Relaxed structures from a DFT study of the reaction O-SiH2(NHtBu)* + H2O → O-SiH2(OH)* + tBuNH2 (co-reactant's ligand exchange; following O-H* + SiH2(NHtBu)2 → O-SiH2(NHtBu)* + tBuNH2; the grafted Si is bonded to one O of the surface) on α-cristobalite SiO2(101) with 4.9 single silanols per nm²

They can include metastable forms and reference structures, such as a clean host or a free molecule. Learned potentials proposed many of the starting structures, and made any amorphous part.

A slab (C4H29NO65Si33), relaxed in r2SCAN+rVV10 with the first 40 atoms held:
132
Lattice="12.8567 0 0 -2.0524 12.6918 0 0 0 25" pbc="T T F"
H 7.08 2.814 6
H 3.353 5.987 6
H -0.375 9.16 6
H 8.755 12.333 6
H 1.73 0.184 6.474
H 10.859 3.357 6.474
H 7.132 6.53 6.474
H 3.405 9.703 6.474
O 5.86 1.102 7.332
O 2.133 4.275 7.332
O 11.262 7.448 7.332
O 7.535 10.621 7.332
Si 6.589 2.542 7.355
Si 2.862 5.715 7.355
Si -0.866 8.888 7.355
Si 8.264 12.061 7.355
Si 2.254 0.294 7.843
O 9.266 0.518 7.774
Si 11.383 3.467 7.843
O 5.539 3.691 7.774
Si 7.656 6.64 7.843
O 1.812 6.864 7.774
Si 3.929 9.813 7.843
O 10.942 10.037 7.774
O 0 2.816 7.898
O 9.129 5.989 7.898
O 5.402 9.162 7.898
O 1.675 12.335 7.898
Si 5.232 0.017 8.345
O 2.383 1.84 8.29
Si 1.505 3.19 8.345
O 11.512 5.013 8.29
Si 10.634 6.363 8.345
O 7.785 8.186 8.29
Si 6.907 9.536 8.345
O 4.058 11.358 8.29
O 7.806 2.577 8.414
O 4.078 5.75 8.414
O 0.351 8.923 8.414
O 9.48 12.096 8.414
Si 9.106 1.721 8.846
Si 5.381 4.893 8.847
Si 1.65 8.064 8.849
Si 10.775 11.237 8.849
O 10.409 2.674 8.864
O 6.679 5.853 8.862
O 2.952 9.021 8.865
O -0.774 12.186 8.867
O 1.551 3.809 9.833
O 10.691 7.02 9.815
O 6.924 10.177 9.828
O 5.218 0.618 9.851
O 8.906 1.153 10.341
O 5.223 4.303 10.338
O 1.461 7.47 10.34
O 10.527 10.654 10.334
O 9.278 5.306 11.189
Si 4.622 0.408 11.34
O 0.176 2.11 11.284
Si 0.937 3.538 11.298
Si 10.04 6.732 11.255
O 5.475 8.547 11.276
Si 6.296 9.942 11.292
O 1.771 11.689 11.383
O -0.119 4.721 11.631
O 8.997 7.908 11.611
O 3.631 1.621 11.729
O 5.314 11.159 11.675
Si 9.47 1.354 11.844
Si 11.076 10.797 11.847
Si 5.745 4.541 11.852
Si 1.966 7.648 11.865
O -0.311 10.143 11.945
O 10.929 0.69 11.992
O 7.214 3.911 12.084
O 3.441 7.027 12.078
O 9.618 2.915 12.236
O 5.881 6.118 12.183
Si 8.76 4.278 12.334
Si 4.975 7.44 12.348
O 2.087 9.21 12.266
O -1.622 12.346 12.281
O 5.829 0.429 12.418
Si 12.46 1.044 12.364
O 2.096 3.597 12.417
O 11.2 6.736 12.383
O 7.48 9.916 12.392
Si 1.189 10.552 12.378
O 8.439 0.617 12.841
Si 3.449 2.798 12.845
O 4.698 3.822 12.831
Si -0.344 5.865 12.75
O 0.933 6.857 12.827
Si 8.78 9.032 12.756
O 10.068 10.009 12.839
Si 5.121 12.313 12.793
O -0.237 1.678 13.849
O 8.972 4.984 13.793
O 5.105 8.036 13.863
O 1.223 11.066 13.918
H 9.873 4.937 14.142
O -0.69 5.175 14.187
H 6.005 8.192 14.179
O 8.439 8.308 14.175
H 8.71 7.387 14.264
O 4.975 11.646 14.251
H 0.339 1.155 14.438
O 3.368 2.261 14.353
H -0.287 4.317 14.361
H 1.964 10.645 14.491
H 2.755 1.551 14.618
H 0.183 12.173 14.708
H 3.693 9.377 14.765
O 1.739 0.211 15.154
H 2.221 7.514 15.212
H 0.874 8.659 15.269
N 3.193 10.015 15.389
Si 4.155 11.449 15.639
C 1.656 8.184 15.864
H 3.25 12.592 15.898
H 1.834 0.061 16.098
C 2.58 9.222 16.494
H 1.18 7.576 16.636
H 4.249 7.856 16.669
H 5.134 11.328 16.746
H 1.009 10.681 16.795
C 3.661 8.514 17.312
C 1.779 10.173 17.379
H 4.335 9.23 17.784
H 2.421 10.928 17.844
H 3.208 7.903 18.096
H 1.289 9.618 18.18

A slab (H18O65Si33), relaxed in r2SCAN+rVV10 with the first 40 atoms held:
116
Lattice="12.8567 0 0 -2.0524 12.6918 0 0 0 25" pbc="T T F"
H 7.08 2.814 6
H 3.353 5.987 6
H -0.375 9.16 6
H 8.755 12.333 6
H 1.73 0.184 6.474
H 10.859 3.357 6.474
H 7.132 6.53 6.474
H 3.405 9.703 6.474
O 5.86 1.102 7.332
O 2.133 4.275 7.332
O 11.262 7.448 7.332
O 7.535 10.621 7.332
Si 6.589 2.542 7.355
Si 2.862 5.715 7.355
Si -0.866 8.888 7.355
Si 8.264 12.061 7.355
Si 2.254 0.295 7.843
O 9.267 0.518 7.774
Si 11.383 3.467 7.843
O 5.539 3.691 7.774
Si 7.656 6.64 7.843
O 1.812 6.864 7.774
Si 3.929 9.813 7.843
O 10.941 10.037 7.774
O 0 2.816 7.898
O 9.129 5.989 7.898
O 5.402 9.162 7.898
O 1.675 12.335 7.898
Si 5.232 0.017 8.345
O 2.383 1.84 8.29
Si 1.505 3.19 8.345
O 11.512 5.013 8.29
Si 10.634 6.363 8.345
O 7.785 8.186 8.29
Si 6.907 9.536 8.345
O 4.058 11.358 8.29
O 7.806 2.577 8.414
O 4.078 5.75 8.414
O 0.351 8.923 8.414
O 9.481 12.096 8.414
Si 9.109 1.723 8.846
O 10.408 2.68 8.862
Si 5.377 4.891 8.854
O 6.678 5.849 8.864
Si 1.648 8.065 8.852
O 2.953 9.017 8.866
Si 10.777 11.237 8.853
O -0.773 12.189 8.864
O 5.264 0.624 9.84
O 1.541 3.835 9.821
O 10.672 7.014 9.817
O 6.897 10.16 9.836
O 8.942 1.152 10.344
O 1.436 7.489 10.347
O 10.545 10.674 10.348
O 5.192 4.312 10.352
O 0.14 2.122 11.223
O 9.178 5.362 11.197
Si 4.612 0.38 11.294
Si 0.886 3.56 11.263
Si 9.99 6.762 11.25
O 5.466 8.536 11.325
Si 6.268 9.946 11.306
O 1.761 11.664 11.289
O 3.596 1.597 11.611
O -0.162 4.74 11.603
O 8.983 7.974 11.588
O 5.279 11.167 11.675
Si 9.44 1.399 11.864
Si 5.674 4.512 11.886
Si 1.911 7.664 11.882
Si 11.065 10.844 11.873
O -0.322 10.202 12.017
O 10.901 0.769 12.121
O 7.153 3.912 12.123
O 3.386 7.043 12.09
O 9.569 2.97 12.218
Si 8.695 4.32 12.345
O 5.781 6.082 12.26
O 2.039 9.218 12.307
O -1.652 12.401 12.285
O 5.765 0.411 12.43
Si 12.454 1.106 12.371
O 2.048 3.595 12.387
O 11.144 6.74 12.383
Si 4.918 7.437 12.383
O 7.453 9.955 12.403
Si 1.199 10.601 12.382
Si -0.4 5.867 12.744
O 8.371 0.668 12.819
Si 3.363 2.723 12.752
O 4.635 3.72 12.84
O 0.874 6.862 12.831
Si 8.76 9.074 12.758
O 10.039 10.06 12.848
Si 5.085 12.324 12.796
O -0.178 1.815 13.824
O 8.917 5.016 13.804
O 5.022 8.041 13.901
O 1.351 11.262 13.854
H 0.723 1.769 14.174
O 3.008 2.002 14.169
H 9.817 4.963 14.155
O -0.752 5.142 14.159
O 8.415 8.327 14.161
H 3.377 1.125 14.325
H -0.418 4.247 14.289
H 8.728 7.422 14.27
H 5.913 8.146 14.26
O 4.986 11.694 14.264
H 1.897 10.734 14.471
H 3.608 9.089 14.8
O 3.279 9.874 15.268
Si 4.468 10.958 15.611
H 5.626 10.273 16.222
H 3.848 11.951 16.507

A slab (H18O65Si33), relaxed in r2SCAN+rVV10 with the first 40 atoms held:
116
Lattice="12.8567 0 0 -2.0524 12.6918 0 0 0 25" pbc="T T F"
H 7.08 2.814 6
H 3.353 5.987 6
H -0.375 9.16 6
H 8.755 12.333 6
H 1.73 0.184 6.474
H 10.859 3.357 6.474
H 7.132 6.53 6.474
H 3.405 9.703 6.474
O 5.86 1.102 7.332
O 2.133 4.275 7.332
O 11.262 7.448 7.332
O 7.535 10.621 7.332
Si 6.589 2.542 7.355
Si 2.862 5.715 7.355
Si -0.866 8.888 7.355
Si 8.264 12.061 7.355
Si 2.254 0.295 7.843
O 9.267 0.518 7.774
Si 11.383 3.467 7.843
O 5.539 3.691 7.774
Si 7.656 6.64 7.843
O 1.812 6.864 7.774
Si 3.929 9.813 7.843
O 10.941 10.037 7.774
O 0 2.816 7.898
O 9.129 5.989 7.898
O 5.402 9.162 7.898
O 1.675 12.335 7.898
Si 5.232 0.017 8.345
O 2.383 1.84 8.29
Si 1.505 3.19 8.345
O 11.512 5.013 8.29
Si 10.634 6.363 8.345
O 7.785 8.186 8.29
Si 6.907 9.536 8.345
O 4.058 11.358 8.29
O 7.806 2.577 8.414
O 4.078 5.75 8.414
O 0.351 8.923 8.414
O 9.481 12.096 8.414
Si 9.109 1.723 8.848
Si 1.643 8.063 8.849
Si 10.779 11.239 8.847
O 10.409 2.679 8.862
Si 5.377 4.892 8.858
O 6.679 5.848 8.863
O 2.953 9.013 8.868
O -0.772 12.19 8.865
O 5.279 0.624 9.843
O 1.552 3.84 9.817
O 10.666 7.021 9.817
O 6.908 10.126 9.849
O 1.37 7.49 10.332
O 10.56 10.669 10.341
O 8.951 1.154 10.35
O 5.201 4.318 10.359
O 0.164 2.111 11.205
O 9.224 5.342 11.207
Si 4.655 0.361 11.305
Si 0.907 3.548 11.26
Si 10.024 6.747 11.264
Si 6.311 9.921 11.333
O 1.837 11.626 11.289
O 5.532 8.515 11.44
O 3.617 1.551 11.644
O -0.149 4.713 11.617
O 9.008 7.943 11.648
O 5.322 11.152 11.672
Si 1.939 7.612 11.84
Si -1.73 10.848 11.845
Si 9.468 1.386 11.868
Si 5.69 4.511 11.894
O 3.408 6.96 11.876
O -0.267 10.191 11.968
O 10.933 0.753 12.105
O 7.175 3.908 12.105
O 9.587 2.952 12.241
O 5.783 6.064 12.313
O 2.08 9.161 12.296
Si 1.26 10.548 12.349
O -1.596 12.402 12.26
O 5.81 0.39 12.441
Si 12.487 1.095 12.355
O 2.074 3.571 12.379
Si 8.714 4.307 12.351
O 11.195 6.74 12.377
Si 4.868 7.399 12.423
O 7.531 9.985 12.404
O 8.418 0.637 12.833
Si 3.386 2.705 12.759
O 4.667 3.683 12.839
Si -0.363 5.851 12.751
O 0.931 6.817 12.83
Si 8.835 9.1 12.76
O 10.118 10.07 12.842
Si 5.125 12.296 12.8
O -0.147 1.793 13.812
O 8.92 5.012 13.808
O 1.392 11.233 13.824
O 4.681 7.906 13.928
H 0.758 1.757 14.154
O 3.011 2.016 14.188
H 9.821 4.978 14.161
O -0.733 5.145 14.171
O 8.572 8.438 14.233
H -0.392 4.256 14.32
H 8.623 7.477 14.303
O 5.003 11.631 14.265
H 3.452 1.188 14.404
H 5.296 8.475 14.431
H 1.75 10.686 14.526
H 7.178 9.234 15.059
O 6.294 9.529 15.349
Si 5.945 11.124 15.504
H 7.199 11.909 15.537
H 5.134 11.276 16.724

A slab (H18O65Si33), relaxed in r2SCAN+rVV10 with the first 40 atoms held:
116
Lattice="12.8567 0 0 -2.0524 12.6918 0 0 0 25" pbc="T T F"
H 7.08 2.814 6
H 3.353 5.987 6
H -0.375 9.16 6
H 8.755 12.333 6
H 1.73 0.184 6.474
H 10.859 3.357 6.474
H 7.132 6.53 6.474
H 3.405 9.703 6.474
O 5.86 1.102 7.332
O 2.133 4.275 7.332
O 11.262 7.448 7.332
O 7.535 10.621 7.332
Si 6.589 2.542 7.355
Si 2.862 5.715 7.355
Si -0.866 8.888 7.355
Si 8.264 12.061 7.355
Si 2.254 0.295 7.843
O 9.267 0.518 7.774
Si 11.383 3.467 7.843
O 5.539 3.691 7.774
Si 7.656 6.64 7.843
O 1.812 6.864 7.774
Si 3.929 9.813 7.843
O 10.941 10.037 7.774
O 0 2.816 7.898
O 9.129 5.989 7.898
O 5.402 9.162 7.898
O 1.675 12.335 7.898
Si 5.232 0.017 8.345
O 2.383 1.84 8.29
Si 1.505 3.19 8.345
O 11.512 5.013 8.29
Si 10.634 6.363 8.345
O 7.785 8.186 8.29
Si 6.907 9.536 8.345
O 4.058 11.358 8.29
O 7.806 2.577 8.414
O 4.078 5.75 8.414
O 0.351 8.923 8.414
O 9.481 12.096 8.414
Si 10.775 11.238 8.845
Si 9.11 1.721 8.851
O 10.409 2.679 8.862
Si 5.378 4.891 8.854
O 6.679 5.849 8.862
Si 1.649 8.062 8.851
O 2.949 9.023 8.866
O -0.77 12.184 8.868
O 5.207 0.612 9.843
O 1.559 3.849 9.814
O 10.692 7.023 9.812
O 6.899 10.176 9.832
O 5.211 4.302 10.348
O 1.453 7.467 10.34
O 10.52 10.665 10.332
O 8.962 1.155 10.357
O 0.249 2.099 11.23
O 9.247 5.339 11.188
Si 0.938 3.564 11.268
Si 10.033 6.751 11.251
O 5.497 8.553 11.329
Si 6.305 9.953 11.318
Si 4.664 0.451 11.351
O 1.856 11.719 11.529
O -0.147 4.711 11.614
O 9.013 7.945 11.603
O 3.644 1.649 11.696
O 5.326 11.17 11.732
Si 11.092 10.815 11.834
Si 9.516 1.389 11.864
Si 5.733 4.535 11.867
Si 1.967 7.625 11.866
O -0.292 10.15 11.891
O 10.989 0.771 12.075
O 7.204 3.907 12.088
O 3.446 7.018 12.05
O 9.623 2.957 12.232
O 5.865 6.107 12.202
Si 8.744 4.306 12.336
O 2.069 9.186 12.28
O -1.584 12.36 12.266
O 5.92 0.559 12.355
Si 12.542 1.08 12.362
O 2.097 3.651 12.387
O 11.198 6.744 12.374
Si 4.969 7.439 12.387
O 7.518 9.956 12.388
Si 1.195 10.531 12.383
Si -0.359 5.855 12.743
Si 3.414 2.809 12.814
O 0.931 6.83 12.824
Si 8.806 9.058 12.762
O 10.105 10.028 12.845
Si 5.15 12.369 12.803
O 8.505 0.625 12.858
O 4.7 3.788 12.859
O -0.095 1.758 13.827
O 8.948 5.014 13.792
O 5.047 8 13.902
O 1.148 11.034 13.95
H 0.812 1.75 14.167
H 9.843 4.959 14.155
O -0.724 5.162 14.171
O 8.487 8.334 14.18
O 3.046 2.184 14.258
H 8.707 7.398 14.254
H 5.913 8.216 14.262
O 4.875 11.799 14.286
H -0.342 4.296 14.35
H 0.744 10.42 14.57
H 3.692 1.6 14.706
H 2.041 12.214 14.829
O 4.656 0.193 15.27
Si 4.124 12.369 15.626
H 6.882 0.858 16.16
H 4.09 11.247 16.585

A slab (H18O65Si33), relaxed in r2SCAN+rVV10 with the first 40 atoms held:
116
Lattice="12.8567 0 0 -2.0524 12.6918 0 0 0 25" pbc="T T F"
H 7.08 2.814 6
H 3.353 5.987 6
H -0.375 9.16 6
H 8.755 12.333 6
H 1.73 0.184 6.474
H 10.859 3.357 6.474
H 7.132 6.53 6.474
H 3.405 9.703 6.474
O 5.86 1.102 7.332
O 2.133 4.275 7.332
O 11.262 7.448 7.332
O 7.535 10.621 7.332
Si 6.589 2.542 7.355
Si 2.862 5.715 7.355
Si -0.866 8.888 7.355
Si 8.264 12.061 7.355
Si 2.254 0.294 7.843
O 9.266 0.518 7.774
Si 11.383 3.467 7.843
O 5.539 3.691 7.774
Si 7.656 6.64 7.843
O 1.812 6.864 7.774
Si 3.929 9.813 7.843
O 10.942 10.037 7.774
O 0 2.816 7.898
O 9.129 5.989 7.898
O 5.402 9.162 7.898
O 1.675 12.335 7.898
Si 5.232 0.017 8.345
O 2.383 1.84 8.29
Si 1.505 3.19 8.345
O 11.512 5.013 8.29
Si 10.634 6.363 8.345
O 7.785 8.186 8.29
Si 6.907 9.536 8.345
O 4.058 11.358 8.29
O 7.806 2.577 8.414
O 4.078 5.75 8.414
O 0.351 8.923 8.414
O 9.48 12.096 8.414
Si 9.109 1.721 8.846
O 10.408 2.679 8.862
Si 5.378 4.892 8.853
O 6.678 5.85 8.864
Si 1.649 8.065 8.851
O 2.954 9.018 8.866
Si 10.777 11.237 8.852
O -0.774 12.189 8.865
O 5.263 0.625 9.84
O 1.538 3.837 9.821
O 10.667 7.017 9.817
O 6.897 10.167 9.833
O 8.945 1.143 10.341
O 1.442 7.485 10.345
O 10.548 10.668 10.345
O 5.197 4.312 10.352
O 0.132 2.139 11.235
O 9.178 5.374 11.211
Si 4.611 0.394 11.297
Si 0.883 3.572 11.267
Si 9.988 6.774 11.254
O 5.468 8.547 11.327
Si 6.268 9.959 11.302
O 1.752 11.683 11.299
O 3.603 1.617 11.61
O -0.157 4.76 11.608
O 8.985 7.987 11.596
O 5.276 11.179 11.667
Si 9.445 1.397 11.859
Si 5.683 4.519 11.884
Si 1.921 7.673 11.878
Si 11.072 10.847 11.867
O -0.318 10.201 12.016
O 10.903 0.763 12.123
O 7.158 3.915 12.129
O 3.395 7.049 12.093
O 9.576 2.97 12.197
O 5.792 6.091 12.249
O 2.053 9.23 12.284
O -1.641 12.407 12.263
O 5.765 0.423 12.432
Si 12.456 1.106 12.373
O 2.049 3.609 12.389
Si 8.703 4.317 12.35
O 11.148 6.76 12.383
Si 4.927 7.443 12.381
O 7.455 9.976 12.397
Si 1.202 10.605 12.381
Si -0.395 5.89 12.744
O 8.373 0.675 12.818
Si 3.366 2.742 12.752
O 4.637 3.739 12.841
O 0.881 6.88 12.831
Si 8.758 9.095 12.757
O 10.043 10.073 12.848
Si 5.085 12.332 12.793
O -0.172 1.79 13.835
O 8.933 4.987 13.817
O 5.041 8.041 13.902
O 1.357 11.242 13.862
H 0.731 1.742 14.179
O 3.01 2.027 14.172
H 9.839 4.943 14.154
O -0.758 5.18 14.165
O 8.393 8.366 14.166
H -0.362 4.321 14.349
H 8.773 7.497 14.333
H 5.937 8.147 14.251
O 4.991 11.694 14.258
H 3.424 1.178 14.363
H 1.904 10.704 14.469
H 3.658 9.086 14.803
O 3.296 9.862 15.263
Si 4.435 10.996 15.611
H 5.588 10.376 16.296
H 3.743 12 16.441

A slab (H18O65Si33), relaxed in r2SCAN+rVV10 with the first 40 atoms held:
116
Lattice="12.8567 0 0 -2.0524 12.6918 0 0 0 25" pbc="T T F"
H 7.08 2.814 6
H 3.353 5.987 6
H -0.375 9.16 6
H 8.755 12.333 6
H 1.73 0.184 6.474
H 10.859 3.357 6.474
H 7.132 6.53 6.474
H 3.405 9.703 6.474
O 5.86 1.102 7.332
O 2.133 4.275 7.332
O 11.262 7.448 7.332
O 7.535 10.621 7.332
Si 6.589 2.542 7.355
Si 2.862 5.715 7.355
Si -0.866 8.888 7.355
Si 8.264 12.061 7.355
Si 2.254 0.295 7.843
O 9.267 0.518 7.774
Si 11.383 3.467 7.843
O 5.539 3.691 7.774
Si 7.656 6.64 7.843
O 1.812 6.864 7.774
Si 3.929 9.813 7.843
O 10.941 10.037 7.774
O 0 2.816 7.898
O 9.129 5.989 7.898
O 5.402 9.162 7.898
O 1.675 12.335 7.898
Si 5.232 0.017 8.345
O 2.383 1.84 8.29
Si 1.505 3.19 8.345
O 11.512 5.013 8.29
Si 10.634 6.363 8.345
O 7.785 8.186 8.29
Si 6.907 9.536 8.345
O 4.058 11.358 8.29
O 7.806 2.577 8.414
O 4.078 5.75 8.414
O 0.351 8.923 8.414
O 9.481 12.096 8.414
Si 9.109 1.722 8.846
O 10.408 2.68 8.862
Si 5.378 4.891 8.853
O 6.678 5.849 8.863
Si 1.648 8.065 8.851
O 2.954 9.017 8.866
Si 10.777 11.237 8.852
O -0.774 12.189 8.864
O 5.264 0.625 9.84
O 1.54 3.835 9.821
O 10.67 7.015 9.818
O 6.896 10.163 9.836
O 8.943 1.147 10.342
O 1.436 7.487 10.345
O 10.548 10.67 10.346
O 5.195 4.31 10.351
O 0.138 2.129 11.228
O 9.181 5.365 11.204
Si 4.613 0.383 11.294
Si 0.887 3.564 11.265
Si 9.991 6.765 11.253
O 5.472 8.535 11.327
Si 6.269 9.948 11.306
O 1.762 11.667 11.29
O 3.597 1.599 11.612
O -0.158 4.747 11.607
O 8.986 7.976 11.594
O 5.276 11.166 11.678
Si 9.444 1.395 11.861
Si 5.679 4.511 11.885
Si 1.917 7.665 11.879
Si 11.071 10.844 11.869
O -0.317 10.2 12.014
O 10.904 0.763 12.119
O 7.157 3.91 12.124
O 3.391 7.04 12.083
O 9.574 2.966 12.21
Si 8.7 4.315 12.346
O 5.787 6.081 12.258
O 2.049 9.22 12.298
O -1.643 12.402 12.275
O 5.767 0.415 12.429
Si 12.457 1.104 12.371
O 2.051 3.598 12.389
O 11.148 6.746 12.384
Si 4.921 7.435 12.381
O 7.457 9.963 12.401
Si 1.204 10.6 12.38
Si -0.395 5.876 12.745
O 8.375 0.667 12.818
Si 3.366 2.726 12.752
O 4.638 3.722 12.84
O 0.88 6.869 12.832
Si 8.763 9.082 12.758
O 10.044 10.065 12.848
Si 5.086 12.326 12.796
O -0.178 1.801 13.828
O 8.924 5 13.81
O 5.021 8.034 13.9
O 1.355 11.254 13.855
H 0.723 1.753 14.178
O 3.013 2.005 14.17
H 9.825 4.951 14.157
O -0.751 5.159 14.164
O 8.413 8.345 14.165
H 3.389 1.132 14.33
H -0.39 4.279 14.318
H 8.749 7.451 14.295
H 5.911 8.143 14.261
O 4.986 11.7 14.266
H 1.909 10.729 14.469
H 3.601 9.089 14.799
O 3.279 9.878 15.265
Si 4.48 10.95 15.61
H 5.64 10.248 16.198
H 3.873 11.935 16.523
